Relaxed structures from a DFT study of a single Ru adatom on Ru(0001) with Cu in a quarter of its top layer

They can include metastable forms and reference structures, such as a clean host or a free molecule. Learned potentials proposed many of the starting structures, and made any amorphous part.

A clean slab (Cu4Ru60), relaxed in r2SCAN+rVV10 with the first 32 atoms held:
64
Lattice="10.7864 0 0 5.3932 9.3413 0 0 0 21.9" pbc="T T F"
Ru 0 0 2
Ru 2.697 0 2
Ru 5.393 0 2
Ru 8.09 0 2
Ru 1.348 2.335 2
Ru 4.045 2.335 2
Ru 6.742 2.335 2
Ru 9.438 2.335 2
Ru 2.697 4.671 2
Ru 5.393 4.671 2
Ru 8.09 4.671 2
Ru 10.786 4.671 2
Ru 4.045 7.006 2
Ru 6.742 7.006 2
Ru 9.438 7.006 2
Ru 12.135 7.006 2
Ru 2.697 1.557 4.127
Ru 5.393 1.557 4.127
Ru 8.09 1.557 4.127
Ru 10.786 1.557 4.127
Ru 4.045 3.892 4.127
Ru 6.742 3.892 4.127
Ru 9.438 3.892 4.127
Ru 12.135 3.892 4.127
Ru 5.393 6.228 4.127
Ru 8.09 6.228 4.127
Ru 10.786 6.228 4.127
Ru 13.483 6.228 4.127
Ru 6.742 8.563 4.127
Ru 9.438 8.563 4.127
Ru 12.135 8.563 4.127
Ru 14.831 8.563 4.127
Ru 0 0 6.231
Ru 2.697 0.025 6.233
Ru 5.393 0 6.231
Ru 8.09 0.025 6.233
Ru 1.369 2.323 6.233
Ru 4.024 2.323 6.233
Ru 6.763 2.323 6.233
Ru 9.417 2.323 6.233
Ru 2.697 4.671 6.231
Ru 5.393 4.695 6.233
Ru 8.09 4.671 6.231
Ru 10.786 4.695 6.233
Ru 4.066 6.994 6.233
Ru 6.72 6.994 6.233
Ru 9.459 6.994 6.233
Ru 12.113 6.994 6.233
Ru 5.393 1.57 8.288
Ru 10.786 1.57 8.288
Ru 4.056 3.886 8.288
Ru 6.73 3.886 8.288
Ru 9.449 3.886 8.288
Ru 12.124 3.886 8.288
Ru 8.09 6.24 8.288
Ru 13.483 6.24 8.288
Ru 6.753 8.556 8.288
Ru 9.427 8.556 8.288
Ru 12.146 8.556 8.288
Ru 14.82 8.556 8.288
Cu 2.697 1.557 8.4
Cu 8.09 1.557 8.4
Cu 5.393 6.228 8.4
Cu 10.786 6.228 8.4

A clean slab (Cu4Ru60), relaxed in PBEsol with the first 32 atoms held:
64
Lattice="10.7644 0 0 5.3822 9.3222 0 0 0 21.8553" pbc="T T F"
Ru 0 0 1.996
Ru 2.691 0 1.996
Ru 5.382 0 1.996
Ru 8.073 0 1.996
Ru 1.346 2.33 1.996
Ru 4.037 2.33 1.996
Ru 6.728 2.33 1.996
Ru 9.419 2.33 1.996
Ru 2.691 4.661 1.996
Ru 5.382 4.661 1.996
Ru 8.073 4.661 1.996
Ru 10.764 4.661 1.996
Ru 4.037 6.992 1.996
Ru 6.728 6.992 1.996
Ru 9.419 6.992 1.996
Ru 12.11 6.992 1.996
Ru 2.691 1.554 4.118
Ru 5.382 1.554 4.118
Ru 8.073 1.554 4.118
Ru 10.764 1.554 4.118
Ru 4.037 3.884 4.118
Ru 6.728 3.884 4.118
Ru 9.419 3.884 4.118
Ru 12.11 3.884 4.118
Ru 5.382 6.215 4.118
Ru 8.073 6.215 4.118
Ru 10.764 6.215 4.118
Ru 13.456 6.215 4.118
Ru 6.728 8.545 4.118
Ru 9.419 8.545 4.118
Ru 12.11 8.545 4.118
Ru 14.801 8.545 4.118
Ru 0 0 6.218
Ru 2.691 0.021 6.221
Ru 5.382 0 6.218
Ru 8.073 0.021 6.221
Ru 1.364 2.32 6.221
Ru 4.018 2.32 6.221
Ru 6.746 2.32 6.221
Ru 9.4 2.32 6.221
Ru 2.691 4.661 6.218
Ru 5.382 4.682 6.221
Ru 8.073 4.661 6.218
Ru 10.764 4.682 6.221
Ru 4.055 6.981 6.221
Ru 6.709 6.981 6.221
Ru 9.437 6.981 6.221
Ru 12.092 6.981 6.221
Ru 5.382 1.567 8.274
Ru 10.764 1.567 8.274
Ru 4.048 3.878 8.274
Ru 6.717 3.878 8.274
Ru 9.43 3.878 8.274
Ru 12.099 3.878 8.274
Ru 8.073 6.228 8.274
Ru 13.456 6.228 8.274
Ru 6.739 8.539 8.274
Ru 9.408 8.539 8.274
Ru 12.121 8.539 8.274
Ru 14.79 8.539 8.274
Cu 2.691 1.554 8.382
Cu 8.073 1.554 8.382
Cu 5.382 6.215 8.382
Cu 10.764 6.215 8.382

A clean slab (Cu4Ru60), relaxed in RPBE with the first 32 atoms held:
64
Lattice="10.9376 0 0 5.4688 9.4723 0 0 0 22.207" pbc="T T F"
Ru 0 0 2.028
Ru 2.734 0 2.028
Ru 5.469 0 2.028
Ru 8.203 0 2.028
Ru 1.367 2.368 2.028
Ru 4.102 2.368 2.028
Ru 6.836 2.368 2.028
Ru 9.57 2.368 2.028
Ru 2.734 4.736 2.028
Ru 5.469 4.736 2.028
Ru 8.203 4.736 2.028
Ru 10.938 4.736 2.028
Ru 4.102 7.104 2.028
Ru 6.836 7.104 2.028
Ru 9.57 7.104 2.028
Ru 12.305 7.104 2.028
Ru 2.734 1.579 4.184
Ru 5.469 1.579 4.184
Ru 8.203 1.579 4.184
Ru 10.938 1.579 4.184
Ru 4.102 3.947 4.184
Ru 6.836 3.947 4.184
Ru 9.57 3.947 4.184
Ru 12.305 3.947 4.184
Ru 5.469 6.315 4.184
Ru 8.203 6.315 4.184
Ru 10.938 6.315 4.184
Ru 13.672 6.315 4.184
Ru 6.836 8.683 4.184
Ru 9.57 8.683 4.184
Ru 12.305 8.683 4.184
Ru 15.039 8.683 4.184
Ru 0 0 6.317
Ru 2.734 0.024 6.319
Ru 5.469 0 6.317
Ru 8.203 0.024 6.319
Ru 1.388 2.356 6.319
Ru 4.081 2.356 6.319
Ru 6.857 2.356 6.319
Ru 9.55 2.356 6.319
Ru 2.734 4.736 6.317
Ru 8.203 4.736 6.317
Ru 5.469 4.76 6.319
Ru 10.938 4.76 6.319
Ru 4.122 7.092 6.319
Ru 6.815 7.092 6.319
Ru 9.591 7.092 6.319
Ru 12.284 7.092 6.319
Ru 5.469 1.593 8.401
Ru 10.938 1.593 8.401
Ru 4.114 3.94 8.401
Ru 6.824 3.94 8.401
Ru 9.583 3.94 8.401
Ru 12.293 3.94 8.401
Ru 8.203 6.329 8.401
Ru 13.672 6.329 8.401
Ru 6.848 8.676 8.401
Ru 9.558 8.676 8.401
Ru 12.317 8.676 8.401
Ru 15.027 8.676 8.401
Cu 2.734 1.579 8.543
Cu 8.203 1.579 8.543
Cu 5.469 6.315 8.543
Cu 10.938 6.315 8.543
